Relaxed surfaces of EuRu2Ga2B (P4/mmm)

Miller indices refer to the conventional cell with roughly a = 4.2 Å, c = 5.6 Å. A slab's termination, or an adsorbate's site, needn't be the most stable one. Unless it was free, the lattice is the bulk crystal's, which may come from another functional.

A (001) slab (4 B, 4 Eu, 8 Ga and 8 Ru atoms), relaxed in RPBE with the first 14 atoms held:
24
Lattice="5.9779 0 0 0 5.9779 0 0 0 25.4328" pbc="T T F"
Eu 0 0 6.637
Eu 2.989 2.989 6.637
Ga 2.989 0 7.708
Ga 0 2.989 7.708
B 0 0 9.305
Ru 1.494 1.494 9.305
Ru 4.483 1.494 9.305
B 2.989 2.989 9.305
Ru 1.494 4.483 9.305
Ru 4.483 4.483 9.305
Ga 2.989 0 10.804
Ga 0 2.989 10.804
Eu 0 0 12.129
Eu 2.989 2.989 12.129
Ga 2.989 0 13.419
Ga 0 2.989 13.419
Ru 1.494 1.494 14.9
Ru 4.483 1.494 14.9
Ru 1.494 4.483 14.9
Ru 4.483 4.483 14.9
B 0 0 15.043
B 2.989 2.989 15.043
Ga 2.989 0 16.31
Ga 0 2.989 16.31

A (001) slab (4 B, 4 Eu, 8 Ga and 8 Ru atoms), relaxed in RPBE with the first 14 atoms held:
24
Lattice="5.9779 0 0 0 5.9779 0 0 0 25.4328" pbc="T T F"
Ga 2.989 0 6.594
Ga 0 2.989 6.594
B 0 0 7.869
B 2.989 2.989 7.869
Ru 1.494 1.494 8.008
Ru 4.483 1.494 8.008
Ru 1.494 4.483 8.008
Ru 4.483 4.483 8.008
Ga 2.989 0 9.479
Ga 0 2.989 9.479
Eu 0 0 10.804
Eu 2.989 2.989 10.804
Ga 2.989 0 12.129
Ga 0 2.989 12.129
B 0 0 13.564
Ru 1.494 1.494 13.627
Ru 4.483 1.494 13.627
B 2.989 2.989 13.564
Ru 1.494 4.483 13.627
Ru 4.483 4.483 13.627
Ga 2.989 0 15.216
Ga 0 2.989 15.216
Eu 0 0 16.262
Eu 2.989 2.989 16.262

A (001) slab with N added as an adsorbate (4 B, 4 Eu, 8 Ga, 1 N and 8 Ru atoms), relaxed in RPBE with the first 14 atoms held:
25
Lattice="5.9779 0 0 0 5.9779 0 0 0 25.4328" pbc="T T F"
Ga 2.989 0 6.594
Ga 0 2.989 6.594
B 0 0 7.869
B 2.989 2.989 7.869
Ru 1.494 1.494 8.008
Ru 4.483 1.494 8.008
Ru 1.494 4.483 8.008
Ru 4.483 4.483 8.008
Ga 2.989 0 9.479
Ga 0 2.989 9.479
Eu 0 0 10.804
Eu 2.989 2.989 10.804
Ga 2.989 0 12.129
Ga 0 2.989 12.129
B 0.003 0.003 13.647
Ru 1.503 1.486 13.568
Ru 4.48 1.49 13.607
B 2.986 2.986 13.647
Ru 1.499 4.487 13.607
Ru 4.487 4.48 13.626
Ga 5.931 3.036 15.135
Ga 3.017 5.95 15.189
Eu 0.047 0.237 16.408
Eu 2.752 2.942 16.408
N 0.513 2.476 16.873

A (001) slab with N added as an adsorbate (4 B, 4 Eu, 8 Ga, 1 N and 8 Ru atoms, net moment 0.2 μB), relaxed in RPBE with the first 14 atoms held:
25
Lattice="5.9779 0 0 0 5.9779 0 0 0 25.4328" pbc="T T F"
Ga 2.989 0 6.594
Ga 0 2.989 6.594
B 0 0 7.869
B 2.989 2.989 7.869
Ru 1.494 1.494 8.008
Ru 4.483 1.494 8.008
Ru 1.494 4.483 8.008
Ru 4.483 4.483 8.008
Ga 2.989 0 9.479
Ga 0 2.989 9.479
Eu 0 0 10.804
Eu 2.989 2.989 10.804
Ga 2.989 0 12.129
Ga 0 2.989 12.129
B 0.005 0 13.648
Ru 1.503 1.489 13.584
Ru 4.484 1.492 13.606
Ru 1.503 4.489 13.584
Ru 4.484 4.486 13.606
B 2.985 2.989 13.668
Ga 5.911 2.989 15.133
Ga 3.025 0 15.186
Eu 0.072 0 16.41
Eu 2.733 2.989 16.435
N 0.488 2.989 16.932
